Relaxed crystal structures

VN (R3m), relaxed in r2SCAN:
{"group": "R3m", "cell": {"a": 2.751, "c": 47.066}, "sites": [["V", "3a", 0, 0, 0], ["V", "3a", 0, 0, 0.0555], ["V", "3a", 0, 0, 0.1115], ["V", "3a", 0, 0, 0.1674], ["V", "3a", 0, 0, 0.2233], ["V", "3a", 0, 0, 0.2791], ["N", "3a", 0, 0, 0.362], ["N", "3a", 0, 0, 0.4171], ["N", "3a", 0, 0, 0.4728], ["N", "3a", 0, 0, 0.5287], ["N", "3a", 0, 0, 0.5843], ["N", "3a", 0, 0, 0.6393]]}
